Relaxed surfaces of ZrMnGe (P-62m)

Miller indices refer to the conventional cell with roughly a = 6.8 Å, c = 3.8 Å. A slab's termination, or an adsorbate's site, needn't be the most stable one. Unless it was free, the lattice is the bulk crystal's, which may come from another functional.

A (20-21) slab with Ge9Zr5 beyond the crystal's formula (Ge19Mn10Zr15, net moment 27.2 μB), relaxed in r2SCAN:
44
Lattice="6.8395 0 0 3.4198 9.6586 0 0 0 25.1838" pbc="T T F"
Ge 3.483 8.712 7.462
Zr 5.52 1.487 7.671
Ge 6.844 6.055 7.713
Ge 7.567 3.416 7.86
Zr 2.687 6.097 8.022
Ge 7.69 8.591 7.99
Ge 3.445 3.262 8.182
Zr 2.024 0.839 8.403
Mn 5.138 7.54 9.05
Zr 5.468 4.543 9.724
Ge 6.851 2.032 9.973
Mn 7.707 6.647 10.185
Mn 4.272 1.782 10.262
Zr 9.657 9.013 10.306
Ge 6.825 9.035 10.403
Zr 2.021 3.866 10.601
Ge 3.434 6.3 10.63
Mn 1.713 0.868 11.464
Ge 6.85 5.113 12.13
Zr 5.414 7.522 12.208
Mn 4.288 4.757 12.517
Ge 3.39 2.394 12.592
Zr 6.226 2.394 12.592
Mn 4.288 0.03 12.667
Zr 8.833 6.924 12.976
Ge 3.431 9.333 13.054
Mn 1.713 3.92 13.72
Zr 2.021 0.921 14.583
Ge 6.854 8.145 14.554
Ge 3.405 5.411 14.781
Mn 4.272 3.005 14.921
Zr 6.237 5.433 14.878
Mn 4.287 7.799 14.999
Ge 6.851 2.755 15.211
Zr 5.468 0.245 15.459
Mn 8.558 6.906 16.133
Zr 2.024 3.948 16.781
Ge 3.445 1.525 17.002
Ge 4.27 5.855 17.193
Zr 6.107 8.349 17.162
Ge 0.728 1.371 17.324
Zr 5.52 3.301 17.513
Ge 3.424 8.391 17.471
Ge 6.902 5.734 17.721

A (20-21) slab with Ge5Zr3 beyond the crystal's formula (Ge17Mn12Zr15, net moment 33.8 μB), relaxed in r2SCAN:
44
Lattice="6.8395 0 0 3.4198 9.6586 0 0 0 25.1838" pbc="T T F"
Ge 3.431 8.737 7.456
Zr 5.509 1.494 7.65
Ge 7.538 3.523 7.827
Ge 6.871 6.041 7.862
Zr 2.778 6.049 8.027
Mn 7.739 8.479 8
Ge 3.452 3.271 8.21
Zr 1.994 0.88 8.361
Mn 5.156 7.543 9.017
Zr 5.434 4.526 9.78
Ge 6.843 2.065 9.958
Mn 7.71 6.658 10.249
Mn 4.257 1.776 10.257
Ge 6.814 9.036 10.279
Zr 9.663 9.028 10.274
Zr 2.016 3.889 10.623
Ge 3.443 6.317 10.645
Mn 1.715 0.86 11.439
Ge 6.84 5.112 12.161
Zr 5.431 7.54 12.19
Mn 4.263 0.004 12.603
Ge 3.388 2.394 12.592
Zr 6.22 2.394 12.592
Mn 4.263 4.783 12.581
Zr 8.85 6.906 12.993
Ge 3.42 9.334 13.023
Mn 1.715 3.927 13.745
Ge 6.863 8.129 14.539
Zr 2.016 0.899 14.561
Mn 4.257 3.012 14.926
Ge 3.394 5.41 14.905
Zr 6.243 5.418 14.91
Mn 4.29 7.788 14.935
Ge 6.843 2.722 15.225
Zr 5.434 0.262 15.403
Mn 8.576 6.903 16.166
Zr 1.994 3.907 16.823
Ge 3.452 1.516 16.974
Mn 4.319 5.967 17.183
Zr 6.198 8.397 17.157
Ge 3.451 8.405 17.322
Ge 0.699 1.264 17.357
Zr 5.509 3.293 17.534
Ge 6.85 5.709 17.728

A (20-21) slab with Ge7Zr3 beyond the crystal's formula (Ge19Mn12Zr15, net moment 33.1 μB), relaxed in r2SCAN:
46
Lattice="6.8395 0 0 3.4198 9.6586 0 0 0 29.0359" pbc="T T F"
Ge 5.617 5.088 8.462
Ge 3.374 5.745 9.394
Zr 8.925 8.192 9.583
Ge 0.731 0.491 9.757
Ge 6.875 3.072 9.796
Zr 2.809 3.054 9.929
Mn 7.732 5.524 9.927
Ge 3.442 0.276 10.127
Zr 5.44 7.492 10.271
Mn 5.168 4.542 11.061
Zr 5.47 1.514 11.691
Ge 3.456 8.699 11.881
Mn 7.734 3.656 12.168
Zr 2.856 6.009 12.2
Ge 6.854 6.036 12.229
Mn 7.708 8.433 12.162
Zr 2.039 0.87 12.544
Ge 3.457 3.294 12.571
Mn 5.155 7.513 13.376
Ge 6.864 2.099 14.082
Zr 5.448 4.518 14.118
Mn 4.293 1.766 14.493
Mn 7.713 6.653 14.543
Ge 6.839 9.039 14.518
Zr 9.667 9.039 14.518
Zr 2.028 3.901 14.918
Ge 3.444 6.321 14.954
Mn 1.735 0.907 15.66
Ge 6.877 5.126 16.465
Zr 5.458 7.55 16.491
Ge 3.434 2.384 16.807
Zr 6.276 2.411 16.836
Mn 4.315 4.764 16.868
Mn 7.708 9.645 16.874
Ge 3.456 9.379 17.154
Zr 8.889 6.906 17.345
Mn 1.748 3.877 17.974
Zr 2.021 0.928 18.765
Ge 6.862 8.143 18.909
Mn 4.312 2.895 19.109
Zr 6.229 5.366 19.107
Ge 3.455 5.348 19.24
Ge 4.151 7.929 19.278
Zr 5.505 0.227 19.453
Ge 6.793 2.675 19.641
Ge 2.197 3.331 20.574

A (20-21) slab with Ge3Zr beyond the crystal's formula (Ge17Mn14Zr15, net moment 40.3 μB), relaxed in r2SCAN:
46
Lattice="6.8395 0 0 3.4198 9.6586 0 0 0 26.6966" pbc="T T F"
Ge 5.173 1.37 7.565
Ge 3.432 5.764 8.192
Zr 8.902 8.212 8.36
Ge 6.9 3.06 8.57
Mn 0.77 0.644 8.714
Zr 2.899 3.032 8.685
Mn 7.758 5.466 8.709
Ge 3.326 0.232 9
Zr 5.377 7.505 9.137
Mn 5.151 4.557 9.769
Zr 5.41 1.531 10.596
Ge 3.419 8.752 10.66
Mn 7.678 3.583 10.965
Zr 2.815 6.044 11.014
Ge 6.831 6.018 11.026
Mn 7.674 8.432 11.028
Zr 2.014 0.889 11.426
Ge 3.417 3.326 11.377
Mn 5.136 7.52 12.182
Zr 5.426 4.529 12.943
Ge 6.834 2.102 12.952
Mn 4.254 1.787 13.34
Ge 6.826 9.039 13.348
Zr 9.645 9.039 13.348
Mn 7.673 6.633 13.356
Ge 3.414 6.318 13.744
Zr 2.006 3.891 13.753
Mn 1.716 0.899 14.515
Ge 6.837 5.094 15.32
Zr 5.434 7.53 15.271
Ge 3.411 2.401 15.67
Zr 6.234 2.376 15.683
Mn 4.258 4.837 15.732
Mn 7.674 9.646 15.669
Ge 3.419 9.326 16.037
Zr 8.83 6.888 16.1
Mn 1.731 3.863 16.928
Zr 1.957 0.915 17.56
Ge 6.746 8.188 17.697
Mn 4.338 2.954 17.988
Zr 6.319 5.387 18.011
Mn 4.189 7.776 17.983
Ge 3.48 5.359 18.127
Zr 5.482 0.208 18.337
Ge 6.852 2.656 18.504
Ge 8.592 7.049 19.132

A (20-21) slab with Ge2Mn3 beyond the crystal's formula (Ge15Mn16Zr13, net moment 35.1 μB), relaxed in r2SCAN:
44
Lattice="6.8395 0 0 3.4198 9.6586 0 0 0 25.1838" pbc="T T F"
Ge 3.424 8.806 7.426
Ge 6.833 6.031 7.841
Mn 5.329 1.281 7.952
Mn 7.765 3.715 8.013
Zr 2.833 6.067 8.003
Mn 7.764 8.384 7.957
Ge 3.457 3.236 8.162
Zr 1.93 0.89 8.363
Mn 5.13 7.56 9.009
Zr 5.418 4.569 9.774
Ge 6.842 2.121 9.886
Mn 7.705 6.644 10.237
Ge 6.821 9.069 10.237
Mn 4.247 1.821 10.297
Zr 9.657 9.044 10.289
Zr 2.038 3.895 10.663
Ge 3.433 6.332 10.651
Mn 1.714 0.885 11.43
Ge 6.837 5.112 12.172
Zr 5.44 7.552 12.167
Ge 3.405 2.394 12.592
Zr 6.227 2.394 12.592
Mn 4.27 4.801 12.595
Mn 7.689 9.645 12.589
Zr 8.859 6.894 13.017
Ge 3.417 9.333 13.012
Mn 1.714 3.902 13.754
Zr 2.038 0.892 14.521
Ge 6.853 8.114 14.533
Mn 4.247 2.966 14.887
Ge 3.401 5.377 14.947
Zr 6.237 5.401 14.895
Mn 4.285 7.801 14.947
Ge 6.842 2.667 15.298
Zr 5.418 0.219 15.409
Mn 8.55 6.886 16.175
Zr 1.93 3.897 16.821
Ge 3.457 1.551 17.021
Mn 0.925 1.073 17.17
Mn 5.329 3.506 17.232
Mn 4.344 6.062 17.227
Zr 6.252 8.379 17.181
Ge 3.414 8.415 17.343
Ge 6.843 5.64 17.758

A (20-21) slab with GeZr beyond the crystal's formula (Ge15Mn14Zr15, net moment 40.8 μB), relaxed in r2SCAN:
44
Lattice="6.8395 0 0 3.4198 9.6586 0 0 0 25.1838" pbc="T T F"
Ge 3.445 8.789 7.463
Zr 5.455 1.508 7.656
Ge 6.839 6.042 7.829
Mn 7.675 3.685 8.003
Zr 2.804 6.09 8.005
Mn 7.76 8.449 7.979
Ge 3.396 3.299 8.185
Zr 1.973 0.909 8.39
Mn 5.157 7.551 9.011
Zr 5.415 4.559 9.775
Ge 6.842 2.12 9.905
Mn 7.697 6.632 10.225
Mn 4.256 1.794 10.262
Ge 6.818 9.045 10.273
Zr 9.66 9.061 10.271
Ge 3.431 6.344 10.639
Zr 2.03 3.904 10.666
Mn 1.713 0.885 11.436
Ge 6.83 5.112 12.175
Zr 5.43 7.544 12.183
Ge 3.413 2.394 12.592
Zr 6.225 2.394 12.592
Mn 4.26 4.795 12.578
Mn 7.68 9.65 12.606
Zr 8.85 6.902 13.001
Ge 3.411 9.334 13.009
Mn 1.713 3.903 13.747
Zr 2.03 0.884 14.518
Ge 6.851 8.102 14.545
Mn 4.256 2.993 14.921
Ge 3.399 5.401 14.911
Zr 6.24 5.385 14.913
Mn 4.277 7.814 14.959
Ge 6.842 2.667 15.279
Zr 5.415 0.229 15.409
Mn 8.576 6.895 16.173
Zr 1.973 3.879 16.794
Ge 3.396 1.488 16.999
Mn 0.836 1.102 17.181
Mn 4.34 5.997 17.205
Zr 6.224 8.356 17.179
Ge 3.419 8.404 17.355
Zr 5.455 3.28 17.528
Ge 6.865 5.657 17.721

A (20-21) slab with Ge4Mn7 beyond the crystal's formula (Ge15Mn18Zr11, net moment 29.3 μB), relaxed in r2SCAN:
44
Lattice="6.8395 0 0 3.4198 9.6586 0 0 0 25.1838" pbc="T T F"
Ge 3.457 8.84 7.47
Ge 6.843 5.995 7.829
Mn 5.381 1.291 7.922
Mn 7.793 8.36 7.948
Mn 7.768 3.659 7.982
Zr 2.858 6.053 7.999
Ge 3.437 3.158 8.167
Mn 1.871 0.867 8.554
Mn 5.133 7.535 9.011
Zr 5.411 4.535 9.763
Ge 6.834 2.105 9.91
Mn 7.704 6.63 10.226
Ge 6.808 9.057 10.213
Mn 4.249 1.81 10.27
Zr 9.661 9.034 10.29
Zr 2.036 3.893 10.672
Ge 3.432 6.318 10.652
Mn 1.7 0.883 11.471
Ge 6.818 5.117 12.161
Zr 5.429 7.552 12.166
Ge 3.417 2.394 12.592
Zr 6.22 2.394 12.592
Mn 4.26 4.807 12.613
Mn 7.68 9.639 12.571
Zr 8.849 6.894 13.017
Ge 3.398 9.329 13.023
Mn 1.7 3.904 13.713
Zr 2.036 0.895 14.512
Ge 6.852 8.128 14.532
Mn 4.249 2.977 14.913
Zr 6.241 5.411 14.894
Ge 3.388 5.389 14.971
Mn 4.284 7.815 14.958
Ge 6.834 2.682 15.274
Zr 5.411 0.252 15.42
Mn 8.553 6.911 16.173
Mn 1.871 3.92 16.629
Ge 3.437 1.63 17.017
Mn 0.928 1.129 17.202
Mn 4.374 6.086 17.236
Zr 6.278 8.393 17.185
Mn 5.381 3.496 17.262
Ge 3.423 8.451 17.355
Ge 6.877 5.606 17.714

A (20-21) slab with Ge4Mn7 beyond the crystal's formula (Ge15Mn18Zr11, net moment 29.8 μB), relaxed in r2SCAN:
44
Lattice="6.8395 0 0 3.4198 9.6586 0 0 0 25.1838" pbc="T T F"
Ge 3.442 8.767 7.459
Mn 7.752 3.598 7.932
Ge 6.943 5.947 7.911
Mn 7.815 8.337 7.939
Mn 5.335 1.256 7.951
Ge 3.466 3.205 8.163
Mn 2.737 6.038 8.173
Zr 1.935 0.849 8.357
Mn 5.151 7.507 8.968
Zr 5.396 4.528 9.754
Ge 6.847 2.102 9.882
Ge 6.814 9.071 10.228
Mn 4.25 1.817 10.306
Mn 7.688 6.672 10.298
Zr 9.658 9.044 10.31
Zr 2.025 3.902 10.632
Ge 3.444 6.326 10.67
Mn 1.702 0.882 11.446
Ge 6.822 5.103 12.158
Zr 5.431 7.554 12.167
Ge 3.381 2.394 12.592
Zr 6.213 2.394 12.592
Mn 4.255 4.794 12.599
Mn 7.675 9.652 12.585
Zr 8.851 6.891 13.017
Ge 3.402 9.343 13.026
Mn 1.702 3.905 13.738
Ge 6.863 8.119 14.514
Zr 2.025 0.885 14.552
Mn 4.25 2.97 14.878
Zr 6.238 5.402 14.874
Mn 4.268 7.774 14.886
Ge 3.394 5.374 14.956
Ge 6.847 2.685 15.302
Zr 5.396 0.26 15.43
Mn 8.571 6.939 16.215
Zr 1.935 3.938 16.826
Ge 3.466 1.582 17.021
Mn 6.157 8.408 17.011
Mn 5.335 3.532 17.233
Mn 4.396 6.109 17.245
Mn 0.913 1.189 17.252
Ge 3.524 8.499 17.273
Ge 6.862 5.679 17.725

A (20-21) slab with Ge6Mn11 beyond the crystal's formula (Ge15Mn20Zr9, net moment 23.3 μB), relaxed in r2SCAN:
44
Lattice="6.8395 0 0 3.4198 9.6586 0 0 0 25.1838" pbc="T T F"
Ge 3.506 8.906 7.509
Mn 5.354 1.29 7.925
Mn 7.756 3.504 7.899
Ge 6.975 5.892 7.897
Mn 7.908 8.295 7.941
Ge 3.422 3.124 8.185
Mn 2.772 5.952 8.169
Mn 1.885 0.858 8.581
Mn 5.144 7.496 8.934
Zr 5.388 4.502 9.735
Ge 6.822 2.094 9.908
Ge 6.796 9.058 10.191
Mn 4.246 1.807 10.297
Mn 7.683 6.662 10.277
Zr 9.655 9.037 10.313
Zr 2.015 3.896 10.644
Ge 3.446 6.317 10.655
Mn 1.682 0.881 11.484
Ge 6.799 5.111 12.146
Zr 5.418 7.558 12.172
Ge 3.381 2.394 12.592
Zr 6.199 2.394 12.592
Mn 4.238 4.802 12.614
Mn 7.658 9.644 12.57
Zr 8.838 6.888 13.012
Ge 3.38 9.334 13.038
Mn 1.682 3.906 13.7
Zr 2.015 0.891 14.54
Ge 6.866 8.129 14.529
Mn 4.246 2.98 14.887
Zr 6.235 5.409 14.871
Mn 4.263 7.784 14.907
Ge 3.376 5.388 14.993
Ge 6.822 2.693 15.276
Zr 5.388 0.285 15.449
Mn 8.564 6.95 16.25
Mn 1.885 3.93 16.603
Ge 3.422 1.663 16.999
Mn 6.192 8.494 17.015
Mn 4.488 6.15 17.243
Mn 0.917 1.283 17.285
Mn 5.354 3.498 17.259
Ge 3.556 8.553 17.287
Ge 6.925 5.54 17.675
